Relaxed structures: Fm-3m HfN(100) on P63/mmc V2AlC(0001)

10 cells of HfN(100) on 15 of V2AlC(0001), with [021] along [7-5-20]; the film is strained by +4.8% and +0.9% in the plane and −0.7% along its normal. The learned potential PET-MAD placed the film on the substrate, for up to three pairs of terminations. DFT then relaxed up to 6 Å on each side of the interface, with the rest of the substrate held and the rest of the film rigid, and the same atoms of each slab alone.

The interface (30 Al, 30 C, 60 Hf, 60 N and 60 V atoms), relaxed in r2SCAN+rVV10:
240
Lattice="-2.8797 9.9757 0 -10.0791 -2.4939 0 0 0 38.4" pbc="T T F"
Al -10.078 -0.827 6.892
Al -7.198 -0.827 6.892
Al -4.318 -0.827 6.892
Al -8.638 1.667 6.892
Al -5.758 1.667 6.892
Al -2.878 1.667 6.892
Al -10.078 4.161 6.892
Al -7.198 4.161 6.892
Al -4.318 4.161 6.892
Al -1.438 4.161 6.892
Al -11.517 6.655 6.892
Al -8.638 6.655 6.892
Al -5.758 6.655 6.892
Al -2.878 6.655 6.892
Al -4.318 9.149 6.892
V -8.638 -1.661 9.097
V -10.078 0.833 9.097
V -7.199 0.833 9.097
V -4.319 0.833 9.097
V -1.439 0.833 9.097
V -11.518 3.327 9.097
V -8.638 3.327 9.097
V -5.759 3.327 9.097
V -2.879 3.327 9.097
V -10.078 5.821 9.097
V -7.199 5.821 9.097
V -4.319 5.821 9.097
V -8.638 8.315 9.097
V -5.759 8.315 9.097
V -2.879 8.315 9.097
C -8.639 0.004 10.22
C -5.759 0.003 10.22
C -2.88 0.004 10.22
C 0 0.004 10.22
C -10.079 2.497 10.22
C -7.199 2.497 10.22
C -4.319 2.497 10.22
C -1.44 2.497 10.22
C -11.519 4.991 10.22
C -8.639 4.991 10.22
C -5.759 4.991 10.22
C -2.88 4.991 10.22
C -10.079 7.485 10.22
C -7.199 7.485 10.22
C -4.319 7.485 10.22
V -10.079 -0.829 11.352
V -7.199 -0.829 11.352
V -4.319 -0.829 11.352
V -8.639 1.665 11.352
V -5.759 1.665 11.352
V -2.879 1.665 11.352
V -10.079 4.159 11.352
V -7.199 4.159 11.352
V -4.319 4.159 11.352
V -1.44 4.159 11.352
V -11.518 6.653 11.352
V -8.639 6.653 11.352
V -5.759 6.653 11.352
V -2.879 6.653 11.352
V -4.319 9.147 11.352
Al -8.639 -1.663 13.501
Al -10.079 0.831 13.501
Al -7.199 0.831 13.501
Al -4.32 0.831 13.501
Al -1.44 0.831 13.501
Al -11.519 3.325 13.501
Al -8.639 3.325 13.501
Al -5.759 3.325 13.501
Al -2.88 3.325 13.501
Al -10.079 5.819 13.501
Al -7.199 5.819 13.501
Al -4.32 5.819 13.501
Al -8.639 8.313 13.501
Al -5.759 8.313 13.501
Al -2.88 8.313 13.501
V -2.9 6.63 15.539
V -10.031 -0.818 15.573
V -2.96 1.688 15.636
V -1.427 4.141 15.568
V -9.993 4.151 15.645
V -11.44 6.665 15.588
V -4.38 9.152 15.561
V -7.181 -0.842 15.736
V -4.344 -0.817 15.728
V -8.587 1.648 15.71
V -4.378 4.175 15.69
V -8.651 6.622 15.734
V -5.796 6.658 15.696
V -5.774 1.662 15.777
V -7.208 4.136 15.781
C -1.449 2.473 16.629
C -11.473 4.993 16.609
C -12.922 7.489 16.581
C -10.06 2.474 16.734
C -2.907 4.988 16.677
C -4.359 7.487 16.692
C -8.654 -0.03 16.831
C -2.925 0.031 16.771
C -7.161 7.527 16.85
C -5.738 -0.011 16.918
C -7.191 2.465 16.947
C -4.335 2.552 16.87
C -8.654 4.952 16.918
C -5.756 5.056 16.887
C -10.103 7.449 16.873
V -1.396 0.795 17.647
V -11.543 3.354 17.642
V -2.861 8.319 17.552
V -10.198 0.8 17.819
V -2.774 3.36 17.828
V -8.775 -1.74 17.945
V -4.192 5.911 17.942
V -7.199 0.697 18.044
V -5.766 3.462 18.04
V -7.22 5.915 17.954
V -8.601 8.239 17.953
V -5.61 8.447 18.048
V -4.276 0.969 18.071
V -8.688 3.184 18.086
V -10.209 5.709 18.067
Hf -2.872 8.359 20.12
Hf -1.953 1.202 20.195
Hf -10.995 3.054 20.194
N -1.436 3.357 20.237
N -7.908 7.093 20.153
N -9.498 -1.873 20.317
Hf -4.61 -0.679 20.337
N -6.968 -0.014 20.344
Hf -9.15 0.38 20.284
N -4.176 1.497 20.329
N -8.774 2.721 20.335
Hf -3.79 3.879 20.291
N -5.98 4.232 20.338
Hf -8.308 4.881 20.34
N -10.557 5.435 20.313
N -3.442 6.087 20.315
Hf -5.643 6.55 20.323
Hf -10.176 7.664 20.32
N -5.251 8.764 20.308
Hf -6.446 2.098 20.355
N -2.869 8.347 22.412
Hf -9.665 -1.884 22.495
N -4.594 -0.626 22.544
Hf -6.896 -0.134 22.534
N -9.204 0.372 22.511
N -1.837 1.091 22.462
Hf -4.117 1.597 22.527
Hf -8.815 2.629 22.526
N -11.103 3.132 22.458
Hf -1.435 3.36 22.514
N -3.74 3.846 22.517
Hf -6.031 4.354 22.537
N -8.337 4.849 22.534
Hf -10.672 5.36 22.491
Hf -3.278 6.108 22.499
N -5.597 6.59 22.539
Hf -7.904 7.097 22.515
N -10.22 7.606 22.529
Hf -5.149 8.842 22.493
N -6.469 2.112 22.55
N -10.65 5.354 24.748
N -5.166 8.842 24.749
N -9.628 -1.884 24.752
Hf -4.577 -0.645 24.757
N -6.904 -0.134 24.763
Hf -9.236 0.359 24.757
Hf -1.855 1.118 24.753
N -4.164 1.611 24.764
Hf -6.471 2.109 24.766
N -8.769 2.607 24.764
Hf -11.077 3.104 24.753
N -1.427 3.359 24.761
Hf -3.7 3.865 24.759
N -6.031 4.353 24.765
Hf -8.366 4.863 24.755
N -3.306 6.111 24.753
Hf -5.606 6.605 24.759
N -7.907 7.098 24.765
Hf -10.214 7.591 24.757
Hf -2.864 8.346 24.753
Hf -9.635 -1.88 26.983
N -4.595 -0.633 26.983
Hf -6.899 -0.134 26.983
N -9.203 0.365 26.983
N -1.86 1.113 26.983
Hf -4.163 1.612 26.983
N -6.467 2.111 26.983
Hf -8.771 2.609 26.983
N -11.075 3.108 26.983
Hf -1.428 3.357 26.983
N -3.731 3.856 26.983
Hf -6.035 4.355 26.983
N -8.339 4.854 26.983
Hf -10.643 5.353 26.983
Hf -3.3 6.101 26.983
N -5.603 6.6 26.983
Hf -7.907 7.098 26.983
N -10.211 7.597 26.983
N -2.867 8.345 26.983
Hf -5.171 8.844 26.983
N -9.633 -1.881 29.244
Hf -4.592 -0.633 29.216
N -6.897 -0.135 29.244
Hf -9.2 0.364 29.216
Hf -1.856 1.112 29.216
N -4.161 1.611 29.244
Hf -6.464 2.11 29.216
N -8.769 2.609 29.244
Hf -11.071 3.107 29.216
N -1.425 3.357 29.244
Hf -3.728 3.856 29.216
N -6.033 4.354 29.244
Hf -8.335 4.853 29.216
N -10.64 5.352 29.244
N -3.297 6.1 29.244
Hf -5.6 6.599 29.216
N -7.905 7.098 29.244
Hf -10.207 7.596 29.216
Hf -2.864 8.345 29.216
N -5.169 8.843 29.244
Hf -9.63 -1.88 31.354
Hf -6.895 -0.134 31.354
Hf -4.159 1.612 31.354
Hf -8.767 2.609 31.354
Hf -1.423 3.357 31.354
Hf -6.031 4.355 31.354
Hf -10.638 5.353 31.354
Hf -3.295 6.101 31.354
Hf -7.903 7.098 31.354
Hf -5.167 8.844 31.354
N -4.591 -0.633 31.529
N -9.198 0.364 31.529
N -1.855 1.113 31.529
N -6.463 2.11 31.529
N -11.07 3.108 31.529
N -3.727 3.856 31.529
N -8.334 4.853 31.529
N -5.599 6.599 31.529
N -10.206 7.597 31.529
N -2.863 8.345 31.529

The strained slab of Fm-3m HfN(100) alone (60 Hf and 60 N atoms), relaxed in r2SCAN+rVV10:
120
Lattice="-2.8797 9.9757 0 -10.0791 -2.4939 0 0 0 25.6" pbc="T T F"
N -9.651 -1.877 7.169
N -6.915 -0.131 7.169
N -4.179 1.615 7.169
N -8.787 2.612 7.169
N -1.444 3.361 7.169
N -6.051 4.358 7.169
N -10.659 5.356 7.169
N -3.315 6.104 7.169
N -7.923 7.101 7.169
N -5.187 8.847 7.169
Hf -4.611 -0.63 7.341
Hf -9.219 0.368 7.341
Hf -1.876 1.116 7.341
Hf -6.483 2.114 7.341
Hf -11.09 3.111 7.341
Hf -3.747 3.859 7.341
Hf -8.354 4.857 7.341
Hf -5.619 6.603 7.341
Hf -10.227 7.6 7.341
Hf -2.884 8.349 7.341
N -4.611 -0.63 9.432
N -9.219 0.368 9.432
N -1.875 1.116 9.432
N -6.483 2.114 9.432
N -11.09 3.111 9.432
N -3.747 3.859 9.432
N -8.355 4.857 9.432
N -5.619 6.603 9.432
N -10.227 7.6 9.432
N -2.884 8.349 9.432
Hf -9.65 -1.877 9.481
Hf -6.915 -0.131 9.481
Hf -4.18 1.615 9.481
Hf -8.787 2.612 9.481
Hf -1.444 3.361 9.481
Hf -6.051 4.358 9.481
Hf -10.659 5.356 9.481
Hf -3.315 6.104 9.481
Hf -7.924 7.102 9.481
Hf -5.187 8.847 9.481
N -9.651 -1.876 11.726
Hf -4.612 -0.63 11.656
N -6.915 -0.131 11.726
Hf -9.219 0.368 11.657
Hf -1.876 1.116 11.656
N -4.179 1.615 11.726
Hf -6.483 2.114 11.656
N -8.787 2.613 11.726
Hf -11.091 3.111 11.656
N -1.444 3.361 11.726
Hf -3.747 3.86 11.656
N -6.051 4.358 11.726
Hf -8.355 4.857 11.656
N -10.659 5.356 11.726
N -3.315 6.104 11.726
Hf -5.619 6.603 11.656
N -7.923 7.102 11.726
Hf -10.227 7.6 11.656
Hf -2.883 8.348 11.656
N -5.187 8.847 11.726
Hf -9.651 -1.877 13.914
N -4.611 -0.63 13.914
Hf -6.915 -0.131 13.914
N -9.219 0.368 13.914
N -1.876 1.116 13.914
Hf -4.179 1.615 13.914
N -6.483 2.114 13.914
Hf -8.787 2.612 13.914
N -11.091 3.111 13.914
Hf -1.444 3.361 13.914
N -3.747 3.859 13.914
Hf -6.051 4.358 13.914
N -8.355 4.857 13.914
Hf -10.659 5.356 13.914
Hf -3.315 6.104 13.914
N -5.619 6.603 13.914
Hf -7.923 7.101 13.914
N -10.227 7.6 13.914
N -2.883 8.348 13.914
Hf -5.187 8.847 13.914
Hf -4.608 -0.63 16.148
Hf -9.215 0.367 16.148
Hf -1.872 1.115 16.148
Hf -6.48 2.113 16.148
Hf -11.087 3.111 16.148
Hf -3.744 3.859 16.148
Hf -8.351 4.856 16.148
Hf -5.616 6.602 16.148
Hf -10.223 7.6 16.148
Hf -2.88 8.348 16.148
N -9.649 -1.877 16.175
N -6.913 -0.131 16.175
N -4.177 1.614 16.175
N -8.785 2.612 16.175
N -1.441 3.36 16.175
N -6.049 4.357 16.175
N -10.656 5.355 16.175
N -3.313 6.103 16.175
N -7.921 7.101 16.175
N -5.185 8.847 16.175
Hf -9.646 -1.877 18.285
Hf -6.911 -0.131 18.285
Hf -4.175 1.615 18.285
Hf -8.783 2.612 18.285
Hf -1.439 3.361 18.285
Hf -6.047 4.358 18.285
Hf -10.654 5.356 18.285
Hf -3.311 6.104 18.285
Hf -7.919 7.101 18.285
Hf -5.183 8.847 18.285
N -4.607 -0.63 18.461
N -9.214 0.368 18.461
N -1.871 1.116 18.461
N -6.479 2.113 18.461
N -11.086 3.111 18.461
N -3.743 3.859 18.461
N -8.35 4.857 18.461
N -5.615 6.602 18.461
N -10.222 7.6 18.461
N -2.879 8.348 18.461

The interface (30 Al, 30 C, 60 Hf, 60 N and 60 V atoms), relaxed in r2SCAN+rVV10:
240
Lattice="-2.8797 9.9757 0 -10.0791 -2.4939 0 0 0 38.4" pbc="T T F"
V -10.08 -0.833 6.724
V -7.2 -0.833 6.724
V -4.321 -0.833 6.724
V -8.64 1.661 6.724
V -5.761 1.661 6.724
V -2.881 1.661 6.724
V -10.08 4.155 6.724
V -7.2 4.155 6.724
V -4.321 4.155 6.724
V -1.441 4.155 6.724
V -11.52 6.649 6.724
V -8.64 6.649 6.724
V -5.761 6.649 6.724
V -2.881 6.649 6.724
V -4.321 9.143 6.724
C -8.639 -0.001 7.788
C -5.759 -0.001 7.788
C -2.879 -0.001 7.788
C 0 -0.001 7.788
C -10.079 2.493 7.788
C -7.199 2.493 7.788
C -4.319 2.493 7.788
C -1.439 2.493 7.788
C -11.519 4.987 7.788
C -8.639 4.987 7.788
C -5.759 4.987 7.788
C -2.879 4.987 7.788
C -10.079 7.481 7.788
C -7.199 7.481 7.788
C -4.319 7.481 7.788
V -8.637 -1.663 8.923
V -10.077 0.831 8.923
V -7.197 0.831 8.923
V -4.317 0.831 8.923
V -1.438 0.831 8.923
V -11.517 3.325 8.923
V -8.637 3.325 8.923
V -5.757 3.325 8.923
V -2.877 3.325 8.923
V -10.077 5.819 8.923
V -7.197 5.818 8.923
V -4.317 5.819 8.923
V -8.637 8.312 8.923
V -5.757 8.312 8.923
V -2.877 8.312 8.923
Al -10.079 -0.831 11.074
Al -7.199 -0.831 11.074
Al -4.32 -0.831 11.074
Al -8.639 1.663 11.074
Al -5.759 1.663 11.074
Al -2.88 1.663 11.074
Al -10.079 4.157 11.074
Al -7.199 4.157 11.074
Al -4.32 4.156 11.074
Al -1.44 4.157 11.074
Al -11.519 6.65 11.074
Al -8.639 6.651 11.074
Al -5.759 6.651 11.074
Al -2.88 6.651 11.074
Al -4.32 9.144 11.074
V -8.634 -1.649 13.227
V -10.071 0.835 13.226
V -7.199 0.841 13.227
V -4.321 0.832 13.217
V -1.434 0.836 13.22
V -11.51 3.328 13.216
V -8.642 3.335 13.218
V -5.763 3.325 13.204
V -2.875 3.327 13.208
V -10.079 5.834 13.216
V -7.202 5.831 13.204
V -4.317 5.829 13.199
V -8.639 8.331 13.22
V -5.76 8.323 13.211
V -2.872 8.321 13.216
C -2.877 0.001 14.347
C -4.316 2.489 14.331
C -11.506 4.992 14.348
C -8.638 5.008 14.342
C -5.754 4.99 14.314
C -2.877 4.991 14.332
C -7.191 7.491 14.338
C -4.316 7.487 14.333
C -10.066 -2.489 14.354
C -8.631 0.008 14.368
C -5.752 0.014 14.364
C -10.071 2.497 14.359
C -7.2 2.51 14.352
C -1.435 2.496 14.351
C -10.075 7.503 14.355
V -4.321 4.15 15.424
V -7.189 4.19 15.448
V -5.754 6.64 15.44
V -2.878 6.653 15.449
V -10.071 -0.829 15.484
V -7.184 -0.812 15.494
V -4.309 -0.833 15.48
V -8.624 1.671 15.485
V -5.755 1.689 15.475
V -2.881 1.659 15.459
V -10.059 4.163 15.474
V -1.445 4.161 15.468
V -11.498 6.652 15.478
V -8.631 6.678 15.456
V -4.313 9.144 15.454
Al -4.288 5.778 17.545
Al -8.682 -1.702 17.62
Al -10.144 0.819 17.603
Al -4.35 0.83 17.591
Al -1.403 0.845 17.647
Al -11.505 3.328 17.583
Al -8.581 3.343 17.648
Al -5.794 3.408 17.597
Al -2.891 3.354 17.61
Al -10.067 5.794 17.628
Al -7.234 5.897 17.623
Al -5.713 8.264 17.57
Al -2.804 8.297 17.614
Al -7.161 0.894 17.743
Al -8.617 8.359 17.749
Hf -2.348 2.152 20.245
Hf -11.642 4.288 20.343
Hf -4.21 4.828 20.306
Hf -8.876 5.96 20.342
Hf -3.422 9.478 20.259
Hf -7.899 -1.266 20.39
Hf -5.098 0.441 20.406
N -7.442 0.96 20.446
Hf -9.774 1.522 20.39
Hf -6.988 3.216 20.356
Hf -6.098 7.609 20.38
N -8.452 8.192 20.437
N -2.846 -0.069 20.538
N -4.69 2.648 20.532
N -9.344 3.736 20.526
N -6.544 5.413 20.508
N -3.831 7.174 20.531
N -10.144 -0.77 20.577
N -1.925 4.448 20.555
N -11.196 6.485 20.568
N -7.865 -1.274 22.61
N -5.118 0.449 22.607
N -9.738 1.473 22.608
N -2.384 2.201 22.605
N -6.991 3.197 22.595
N -11.609 4.212 22.609
N -4.249 4.937 22.6
N -8.874 5.953 22.601
N -6.127 7.679 22.598
N -3.4 9.436 22.607
Hf -10.179 -0.778 22.681
Hf -2.812 -0.049 22.669
Hf -7.418 0.97 22.671
Hf -4.677 2.69 22.673
Hf -9.284 3.723 22.673
Hf -1.967 4.45 22.67
Hf -6.555 5.429 22.671
Hf -11.182 6.464 22.677
Hf -3.838 7.185 22.662
Hf -8.429 8.181 22.668
Hf -7.862 -1.287 24.89
N -10.167 -0.787 24.934
N -2.812 -0.033 24.929
Hf -5.123 0.458 24.878
N -7.424 0.96 24.927
Hf -9.725 1.456 24.89
Hf -2.379 2.208 24.912
N -4.684 2.708 24.93
Hf -6.996 3.204 24.884
N -9.304 3.705 24.929
Hf -11.607 4.203 24.896
N -1.955 4.45 24.928
Hf -4.254 4.954 24.899
N -6.556 5.447 24.929
Hf -8.859 5.944 24.891
N -11.172 6.445 24.931
N -3.822 7.199 24.925
Hf -6.128 7.694 24.883
N -8.434 8.19 24.925
Hf -3.399 9.445 24.909
N -7.856 -1.285 27.134
Hf -10.16 -0.786 27.134
Hf -2.817 -0.038 27.134
N -5.121 0.461 27.134
Hf -7.424 0.96 27.134
N -9.728 1.458 27.134
N -2.385 2.207 27.134
Hf -4.689 2.705 27.134
N -6.992 3.204 27.134
Hf -9.296 3.703 27.134
N -11.6 4.202 27.134
Hf -1.953 4.451 27.134
N -4.257 4.95 27.134
Hf -6.56 5.449 27.134
N -8.864 5.947 27.134
Hf -11.168 6.446 27.134
Hf -3.825 7.194 27.134
N -6.128 7.693 27.134
Hf -8.432 8.192 27.134
N -3.393 9.439 27.134
Hf -7.853 -1.286 29.368
N -10.158 -0.787 29.395
N -2.815 -0.039 29.395
Hf -5.117 0.46 29.368
N -7.422 0.959 29.395
Hf -9.725 1.458 29.368
Hf -2.381 2.206 29.368
N -4.686 2.705 29.395
Hf -6.989 3.203 29.368
N -9.294 3.702 29.395
Hf -11.597 4.201 29.368
N -1.951 4.45 29.395
Hf -4.253 4.949 29.368
N -6.558 5.448 29.395
Hf -8.861 5.947 29.368
N -11.166 6.446 29.395
N -3.822 7.194 29.395
Hf -6.125 7.692 29.368
N -8.43 8.191 29.395
Hf -3.389 9.438 29.368
Hf -10.156 -0.786 31.505
Hf -2.812 -0.038 31.505
Hf -7.42 0.959 31.505
Hf -4.684 2.705 31.505
Hf -9.292 3.703 31.505
Hf -1.948 4.451 31.505
Hf -6.556 5.449 31.505
Hf -11.164 6.446 31.505
Hf -3.82 7.194 31.505
Hf -8.428 8.192 31.505
N -7.852 -1.285 31.681
N -5.116 0.46 31.681
N -9.724 1.458 31.681
N -2.38 2.206 31.681
N -6.988 3.204 31.681
N -11.595 4.201 31.681
N -4.252 4.949 31.681
N -8.86 5.947 31.681
N -6.124 7.693 31.681
N -3.388 9.438 31.681
